Relaxed structures: Ia-3 Dy2O3(110) on Pnnm RuSb2(110)

1 cell of Dy2O3(110) on 3 of RuSb2(110), with [1-11] along [1-11]; the film is strained by +4.9% and +3.9% in the plane and −3.1% along its normal. The learned potential PET-MAD placed the film on the substrate, for up to three pairs of terminations. DFT then relaxed up to 6 Å on each side of the interface, with the rest of the substrate held and the rest of the film rigid, and the same atoms of each slab alone.

The interface (40 Dy, 60 O, 30 Ru and 60 Sb atoms), relaxed in r2SCAN+rVV10:
190
Lattice="3.2012 8.9645 0 -9.6037 0 0 0 0 53.76" pbc="T T F"
Sb -6.402 3.891 7.084
Sb -3.2 3.891 7.084
Sb 0.001 3.891 7.084
Sb -4.799 8.887 8.027
Sb -1.598 8.887 8.027
Sb 1.603 8.887 8.027
Ru -8.003 2.451 8.713
Ru -4.802 2.451 8.713
Ru -1.601 2.451 8.713
Ru -6.402 6.933 8.8
Ru -3.201 6.933 8.8
Ru 0 6.933 8.8
Sb -4.798 4.994 9.61
Sb -1.597 4.994 9.61
Sb 1.604 4.994 9.61
Sb -6.401 1.89 10.774
Sb -3.199 1.89 10.774
Sb 0.002 1.89 10.774
Sb -6.402 8.002 11.172
Sb -3.201 8.002 11.172
Sb 0 8.002 11.172
Sb -4.802 4.89 12.44
Sb -1.601 4.89 12.44
Sb 1.601 4.89 12.44
Ru -6.403 2.922 13.225
Ru -3.201 2.922 13.225
Ru 0 2.922 13.225
Ru -4.802 7.405 13.225
Ru -1.601 7.405 13.225
Ru 1.601 7.405 13.225
Sb -8.003 0.955 14.011
Sb -4.802 0.955 14.011
Sb -1.601 0.955 14.011
Sb -6.402 6.853 15.271
Sb -3.201 6.853 15.271
Sb 0 6.853 15.271
Sb -6.403 3.994 15.631
Sb -3.201 3.994 15.631
Sb 0 3.994 15.631
Sb -8.003 0.928 16.892
Sb -4.802 0.928 16.892
Sb -1.601 0.928 16.892
Ru -8.003 3.442 17.677
Ru -4.802 3.442 17.677
Ru -1.601 3.442 17.677
Ru -6.403 7.925 17.677
Ru -3.201 7.925 17.677
Ru 0 7.925 17.677
Sb -4.802 5.957 18.463
Sb -1.601 5.957 18.463
Sb 1.601 5.957 18.463
Sb -6.403 2.891 19.723
Sb -3.201 2.891 19.723
Sb 0 2.891 19.723
Sb -6.403 0.032 20.084
Sb -3.201 0.032 20.084
Sb 0 0.032 20.084
Sb -4.802 5.93 21.344
Sb -1.601 5.93 21.344
Sb 1.601 5.93 21.344
Ru -6.403 3.962 22.129
Ru -3.201 3.962 22.129
Ru 0 3.962 22.129
Ru -4.802 8.445 22.129
Ru -1.601 8.445 22.129
Ru 1.601 8.445 22.129
Sb -8.003 1.994 22.915
Sb -4.802 1.994 22.915
Sb -1.601 1.994 22.915
Sb -3.18 7.829 24.173
Sb -0.039 7.83 24.188
Sb -6.387 7.913 24.194
Sb -6.419 5.04 24.534
Sb -3.17 4.967 24.582
Sb -0.057 4.958 24.595
Sb -1.678 1.775 25.742
Sb -7.842 1.926 25.737
Sb -4.881 1.95 25.744
Ru -3.121 8.853 26.52
Ru -0.252 8.887 26.536
Ru -9.447 0.088 26.617
Ru -4.841 4.503 26.566
Ru 1.604 4.5 26.6
Ru -1.635 4.306 26.728
Sb 1.595 7.131 27.096
Sb -4.701 6.994 27.232
Sb -1.557 6.849 27.602
Sb 0.124 2.662 28.057
Sb -3.39 3.045 28.202
Sb -6.467 4.367 28.669
O -1.185 6.669 29.77
O -6.217 6.023 29.996
Dy -5.347 8.463 29.976
O -3.707 3.793 30.182
Dy 1.136 6.698 30.242
Dy -5.39 1.992 30.297
Dy -1.458 4.378 30.42
O -7.444 1.306 30.501
O 2.278 8.611 30.616
O 0.723 4.625 30.66
O -4.374 0.665 31.62
Dy -4.79 5.261 31.637
O -4.237 7.498 31.617
O -1.008 2.626 31.844
Dy -8.31 2.905 31.887
Dy -1.902 7.481 31.884
O -5.877 3.204 32.042
Dy -2.102 0.607 32.164
O -2.437 5.277 32.181
O 0.34 7.289 32.216
O -5.799 6.02 33.511
Dy -5.328 1.631 33.582
O 0.6 4.331 33.623
O -7.724 1.56 33.717
Dy -4.928 8.238 33.706
Dy -1.63 3.75 33.752
O 2.413 8.669 33.813
O -3.014 1.84 33.919
Dy 1.529 6.425 33.94
O -2.536 8.366 33.856
O -2.773 5.05 35.231
O -5.697 2.938 35.313
Dy -8.094 3.113 35.319
O 0.195 7.549 35.436
Dy -1.903 0.68 35.536
Dy -5.104 5.164 35.538
O -0.796 2.78 35.639
O -7.432 5.278 35.844
Dy -2.115 7.215 35.753
O -4.508 7.39 35.761
Dy -2.137 3.888 37.133
O -7.696 1.949 37.18
O 2.421 8.512 37.176
O -3.007 1.655 37.303
Dy -5.294 2.069 37.348
Dy 1.071 6.595 37.346
O -2.468 8.759 37.392
O -4.386 4.277 37.516
O -1.209 5.981 37.514
Dy -4.884 8.69 37.56
O -7.64 5.142 38.849
Dy -1.651 0.817 38.937
O -1.011 3.111 38.928
O -4.258 7.073 39.061
Dy -8.308 2.923 39.156
Dy -1.902 7.405 39.156
O 0.455 7.738 39.251
O -5.999 2.734 39.386
Dy -5.36 5.027 39.374
O -8.973 0.703 39.463
O -2.621 1.571 40.798
Dy 1.077 6.12 40.752
O -2.593 8.829 40.799
O -1.336 6.052 40.92
Dy -1.714 3.777 40.966
O -4.002 4.192 41.008
Dy -4.878 8.213 40.966
O 0.69 3.897 41.133
O -6.226 6.298 41.136
Dy -4.868 1.958 41.179
O -9.148 0.577 42.467
O 0.707 7.419 42.542
Dy -1.681 7.594 42.558
O -6.214 3.062 42.699
Dy -1.909 0.678 42.751
Dy -5.109 5.154 42.768
O -3.985 7.242 42.846
Dy -8.53 2.706 42.956
O -1.3 2.896 43.018
O -4.232 0.815 43.089
O -1.256 6.38 44.398
Dy -5.296 8.314 44.404
O -3.975 4.028 44.463
O -6.185 6.163 44.502
Dy 1.135 6.542 44.618
Dy -5.339 2.138 44.717
O 0.717 4.235 44.695
O 2.009 8.74 44.715
O -7.621 1.513 44.8
Dy -1.672 4.093 44.983
O -4.345 0.66 46.045
O -4.108 7.517 46.044
Dy -4.733 5.299 46.111
Dy -8.289 2.911 46.25
O -0.927 2.385 46.325
Dy -1.881 7.301 46.256
Dy -2.265 0.48 46.419
O -6.189 3.564 46.371
O -2.586 5.25 46.635
O 0.428 7.317 46.566

The strained slab of Ia-3 Dy2O3(110) alone (40 Dy and 60 O atoms), relaxed in r2SCAN+rVV10:
100
Lattice="3.2012 8.9645 0 -9.6037 0 0 0 0 30.24" pbc="T T F"
O -1.253 6.439 6.804
O -3.924 3.717 6.932
Dy -5.543 8.315 6.949
O -6.284 6.216 7.007
O -7.563 1.312 7.103
Dy -5.421 2.107 7.108
Dy 0.997 6.486 7.112
O 2.004 8.666 7.179
Dy -1.73 4.298 7.254
O 0.571 4.376 7.258
O -4.491 0.651 8.352
Dy -4.935 5.232 8.409
O -4.287 7.522 8.517
Dy -8.44 2.818 8.625
O -1.131 2.535 8.654
Dy -1.954 7.38 8.677
O -6.046 3.174 8.819
Dy -2.207 0.529 8.948
O -2.559 5.187 9.039
O 0.322 7.206 9.045
Dy -5.412 1.562 10.376
O 0.545 4.259 10.4
O -5.858 5.956 10.359
O -7.782 1.486 10.519
Dy -1.696 3.664 10.567
Dy -4.963 8.181 10.572
O 2.368 8.613 10.582
O -3.091 1.743 10.728
O -2.556 8.33 10.71
Dy 1.499 6.347 10.766
O -2.819 4.97 12.045
O -5.744 2.858 12.127
Dy -8.14 3.033 12.134
O 0.149 7.468 12.25
Dy -1.95 0.6 12.35
Dy -5.15 5.083 12.352
O -0.843 2.699 12.453
Dy -2.161 7.134 12.567
O -4.554 7.309 12.575
O -7.478 5.197 12.658
Dy -2.183 3.807 13.947
O -7.743 1.868 13.994
O 2.374 8.431 13.99
O -3.054 1.575 14.117
Dy -5.34 1.988 14.162
Dy 1.025 6.515 14.16
O -2.514 8.679 14.206
O -4.433 4.196 14.33
O -1.255 5.9 14.328
Dy -4.93 8.61 14.374
O -1.058 3.031 15.743
O -7.687 5.061 15.663
Dy -1.698 0.737 15.751
O -4.305 6.992 15.875
Dy -8.354 2.843 15.97
Dy -1.948 7.324 15.97
O 0.409 7.657 16.065
O -6.045 2.653 16.2
Dy -5.406 4.947 16.188
O -9.02 0.622 16.277
O -2.667 1.491 17.612
Dy 1.03 6.04 17.566
O -2.64 8.748 17.613
O -1.383 5.971 17.735
Dy -1.76 3.696 17.78
O -4.048 4.112 17.823
Dy -4.925 8.133 17.78
O 0.644 3.817 17.947
Dy -4.915 1.877 17.993
O -6.272 6.217 17.95
O -9.195 0.496 19.281
O 0.66 7.338 19.356
Dy -1.727 7.513 19.372
O -6.26 2.981 19.513
Dy -1.955 0.598 19.565
Dy -5.155 5.073 19.582
O -4.032 7.162 19.66
Dy -8.576 2.626 19.77
O -1.346 2.815 19.832
O -4.279 0.734 19.904
O -1.302 6.299 21.212
Dy -5.342 8.233 21.218
O -4.021 3.948 21.277
O -6.232 6.083 21.316
Dy 1.088 6.461 21.432
Dy -5.385 2.057 21.531
O 0.671 4.155 21.509
O 1.963 8.659 21.529
O -7.667 1.432 21.614
Dy -1.719 4.013 21.797
O -4.391 0.58 22.86
Dy -4.779 5.219 22.925
O -4.155 7.436 22.858
O -0.974 2.304 23.139
Dy -8.335 2.83 23.064
Dy -1.927 7.22 23.07
Dy -2.311 0.4 23.233
O -6.236 3.484 23.185
O -2.632 5.17 23.45
O 0.381 7.237 23.38

The interface (40 Dy, 60 O, 30 Ru and 60 Sb atoms), relaxed in r2SCAN+rVV10:
190
Lattice="3.2012 8.9645 0 -9.6037 0 0 0 0 53.76" pbc="T T F"
Sb -6.402 3.891 7.048
Sb -3.2 3.891 7.048
Sb 0.001 3.891 7.048
Sb -4.799 8.887 7.992
Sb -1.598 8.887 7.992
Sb 1.603 8.887 7.992
Ru -8.003 2.451 8.677
Ru -4.802 2.451 8.677
Ru -1.601 2.451 8.677
Ru -6.402 6.933 8.764
Ru -3.201 6.933 8.764
Ru 0 6.933 8.764
Sb -4.798 4.994 9.574
Sb -1.597 4.994 9.574
Sb 1.604 4.994 9.574
Sb -6.401 1.89 10.739
Sb -3.199 1.89 10.739
Sb 0.002 1.89 10.739
Sb -6.402 8.002 11.136
Sb -3.201 8.002 11.136
Sb 0 8.002 11.136
Sb -4.802 4.89 12.405
Sb -1.601 4.89 12.405
Sb 1.601 4.89 12.405
Ru -6.403 2.922 13.19
Ru -3.201 2.922 13.19
Ru 0 2.922 13.19
Ru -4.802 7.405 13.19
Ru -1.601 7.405 13.19
Ru 1.601 7.405 13.19
Sb -8.003 0.955 13.975
Sb -4.802 0.955 13.975
Sb -1.601 0.955 13.975
Sb -6.402 6.853 15.236
Sb -3.201 6.853 15.236
Sb 0 6.853 15.236
Sb -6.403 3.994 15.596
Sb -3.201 3.994 15.596
Sb 0 3.994 15.596
Sb -8.003 0.928 16.857
Sb -4.802 0.928 16.857
Sb -1.601 0.928 16.857
Ru -8.003 3.442 17.642
Ru -4.802 3.442 17.642
Ru -1.601 3.442 17.642
Ru -6.403 7.925 17.642
Ru -3.201 7.925 17.642
Ru 0 7.925 17.642
Sb -4.802 5.957 18.427
Sb -1.601 5.957 18.427
Sb 1.601 5.957 18.427
Sb -6.403 2.891 19.688
Sb -3.201 2.891 19.688
Sb 0 2.891 19.688
Sb -6.403 0.032 20.048
Sb -3.201 0.032 20.048
Sb 0 0.032 20.048
Sb -4.802 5.93 21.308
Sb -1.601 5.93 21.308
Sb 1.601 5.93 21.308
Ru -6.403 3.962 22.094
Ru -3.201 3.962 22.094
Ru 0 3.962 22.094
Ru -4.802 8.445 22.094
Ru -1.601 8.445 22.094
Ru 1.601 8.445 22.094
Sb -8.003 1.994 22.879
Sb -4.802 1.994 22.879
Sb -1.601 1.994 22.879
Sb -6.402 7.813 24.118
Sb 0.021 7.843 24.127
Sb -3.222 7.897 24.152
Sb -3.244 5.019 24.543
Sb 0.022 5.004 24.518
Sb -6.386 4.963 24.567
Sb -8.133 1.935 25.679
Sb -4.714 1.864 25.702
Sb -1.547 1.944 25.752
Ru -6.394 8.86 26.429
Ru -1.59 4.542 26.547
Ru 0.108 8.886 26.461
Ru -6.481 0.09 26.557
Ru 1.58 4.46 26.596
Ru -4.782 4.361 26.713
Sb -1.626 7.079 27.152
Sb -4.8 6.981 27.338
Sb 1.666 7.001 27.415
Sb -6.502 2.649 28
Sb -2.985 3.185 28.347
Sb -0.015 4.37 28.656
O -0.182 6.058 29.838
O -3.045 4.344 30.069
Dy -5.386 4.652 30.249
Dy -2.377 6.601 30.391
O -0.393 0.368 30.463
Dy -8.68 2.065 30.493
Dy 0.697 8.636 30.499
O -7.471 4.192 30.736
O -4.649 6.61 30.721
O -1.546 8.561 30.723
O -4.859 3.355 31.925
Dy 0.643 5.244 31.9
O -7.567 0.907 31.953
Dy -5.785 8.032 32.008
O -2.893 1.19 32.148
O -0.187 3.032 32.118
Dy -2.535 3.434 32.105
O 1.471 7.39 32.133
O -1.672 5.636 32.241
Dy -5.254 1.076 32.269
O -4.891 6.536 33.611
O -7.858 4.499 33.725
Dy -8.446 2.194 33.755
O -1.484 8.457 33.837
Dy -5.546 4.323 33.907
Dy 0.853 8.797 33.904
O 0.007 0.144 33.981
O -3.228 4.124 34.13
Dy -2.623 6.42 34.123
O -6.19 2.095 34.204
O -3.037 1.255 35.545
O 0.137 2.963 35.544
Dy -5.77 7.511 35.498
Dy -5.322 0.64 35.712
Dy 1.044 5.168 35.712
O 1.421 7.443 35.667
O -1.244 5.583 35.755
Dy -2.111 3.349 35.925
O -6.156 5.288 35.879
O -3.469 7.689 35.882
O -6.418 1.959 37.216
Dy -2.135 0.022 37.305
O -6.141 8.812 37.298
O -3.45 4.458 37.421
Dy -8.749 2.073 37.523
Dy -2.347 6.554 37.521
O -1.24 8.653 37.624
Dy -5.76 4.124 37.738
O 1.451 4.299 37.746
O -1.473 2.187 37.829
Dy -5.782 0.796 39.118
O -1.224 5.421 39.161
O 1.464 7.822 39.165
Dy -2.574 3.505 39.331
O -3.451 7.529 39.288
Dy -5.738 7.943 39.333
O -6.113 5.668 39.377
O -8.031 1.186 39.501
O -4.854 2.889 39.499
Dy 1.075 5.599 39.545
O -1.681 2.051 40.834
O -4.656 0.02 40.914
Dy -2.095 6.691 40.922
O -7.903 3.982 41.046
Dy -5.547 4.314 41.141
Dy 0.852 8.797 41.141
O -3.19 4.647 41.236
Dy 0.599 1.936 41.359
O 0.187 6.576 41.448
O -6.443 8.607 41.371
Dy -2.556 3.022 42.734
O -6.243 5.76 42.774
O -3.104 7.45 42.78
Dy -5.36 0.691 42.924
O -5.008 2.952 42.903
Dy 1.062 5.11 42.94
O -7.644 1.093 42.982
O -2.94 0.78 43.142
O -0.254 3.207 43.094
Dy -5.305 7.862 43.122
O -2.995 4.379 44.464
O -0.104 6.421 44.467
Dy -5.398 4.518 44.567
O -0.237 0.031 44.687
Dy -2.398 6.578 44.834
Dy -8.707 2.14 44.881
O -7.662 4.199 44.859
O -1.77 8.81 44.987
Dy 0.643 8.65 45.107
O -4.746 6.701 45.157
O -0.397 3.2 46.252
O -4.948 3.327 46.348
Dy 0.444 5.34 46.273
O -7.56 0.82 46.428
Dy -2.537 3.509 46.41
Dy -5.835 8.046 46.41
O -3.079 1.255 46.535
Dy -5.313 1.271 46.575
O 1.744 7.196 46.601
O -1.735 5.62 46.704

The strained slab of Ia-3 Dy2O3(110) alone (40 Dy and 60 O atoms), relaxed in r2SCAN+rVV10:
100
Lattice="3.2012 8.9645 0 -9.6037 0 0 0 0 30.24" pbc="T T F"
O -0.055 6.46 6.805
O -3.02 4.332 6.875
Dy -5.202 4.569 7.031
O -0.446 0.3 7.087
Dy -8.721 2.047 7.202
O -7.464 3.981 7.157
Dy -2.217 6.486 7.188
Dy 0.627 8.495 7.34
O -4.676 6.571 7.427
O -1.681 8.646 7.395
Dy 0.748 5.227 8.464
O -7.621 0.949 8.632
O -0.174 3.041 8.748
O -4.874 3.34 8.728
Dy -5.78 8.001 8.726
Dy -2.519 3.424 8.825
O -2.924 1.163 8.934
Dy -5.255 1.054 9.036
O -1.565 5.597 9.038
O 1.571 7.359 8.968
O -4.87 6.531 10.348
O -7.827 4.485 10.419
Dy -8.437 2.211 10.475
O -1.475 8.441 10.582
O 0.038 0.154 10.724
Dy -5.523 4.318 10.685
Dy 0.891 8.79 10.669
O -3.213 4.124 10.887
Dy -2.587 6.402 10.876
O -6.218 2.067 10.958
Dy -5.749 7.506 12.245
O -3.016 1.25 12.292
O 0.158 2.957 12.291
O 1.442 7.437 12.413
Dy -5.301 0.634 12.459
Dy 1.065 5.162 12.459
O -1.224 5.578 12.501
O -6.135 5.283 12.626
O -3.448 7.684 12.629
Dy -2.09 3.343 12.672
O -6.397 1.954 13.963
O -6.121 8.806 14.045
Dy -2.114 0.017 14.052
O -3.429 4.452 14.168
Dy -8.728 2.067 14.27
Dy -2.326 6.548 14.268
O -1.219 8.648 14.371
Dy -5.739 4.118 14.485
O 1.472 4.293 14.493
O -1.452 2.181 14.576
Dy -5.761 0.791 15.865
O -1.204 5.415 15.908
O 1.484 7.816 15.912
O -3.43 7.523 16.035
Dy -2.553 3.499 16.078
O -6.092 5.662 16.123
Dy -5.717 7.937 16.08
O -8.011 1.18 16.247
O -4.833 2.884 16.246
Dy 1.095 5.594 16.292
O -1.661 2.045 17.581
O -4.635 0.015 17.66
Dy -2.074 6.685 17.669
O -7.882 3.976 17.793
Dy -5.526 4.308 17.888
Dy 0.873 8.791 17.888
O -3.169 4.641 17.983
Dy 0.619 1.931 18.106
O -6.422 8.602 18.117
O 0.207 6.571 18.195
Dy -2.535 3.016 19.481
O -6.222 5.754 19.521
O -3.083 7.444 19.527
O -4.987 2.946 19.65
Dy -5.339 0.685 19.671
O -7.623 1.088 19.728
Dy 1.083 5.104 19.687
O -0.233 3.201 19.841
O -2.92 0.775 19.889
Dy -5.284 7.856 19.869
O -2.974 4.373 21.211
O -0.083 6.415 21.213
Dy -5.377 4.512 21.314
O -0.216 0.026 21.434
Dy -8.687 2.134 21.628
O -7.641 4.194 21.606
Dy -2.378 6.572 21.581
O -1.75 8.804 21.734
O -4.725 6.695 21.904
Dy 0.664 8.644 21.854
O -0.376 3.194 22.999
Dy 0.465 5.335 23.02
O -4.927 3.322 23.095
O -7.54 0.814 23.175
Dy -2.516 3.503 23.157
Dy -5.815 8.04 23.157
O -3.059 1.25 23.281
Dy -5.292 1.266 23.322
O 1.764 7.19 23.348
O -1.714 5.614 23.451
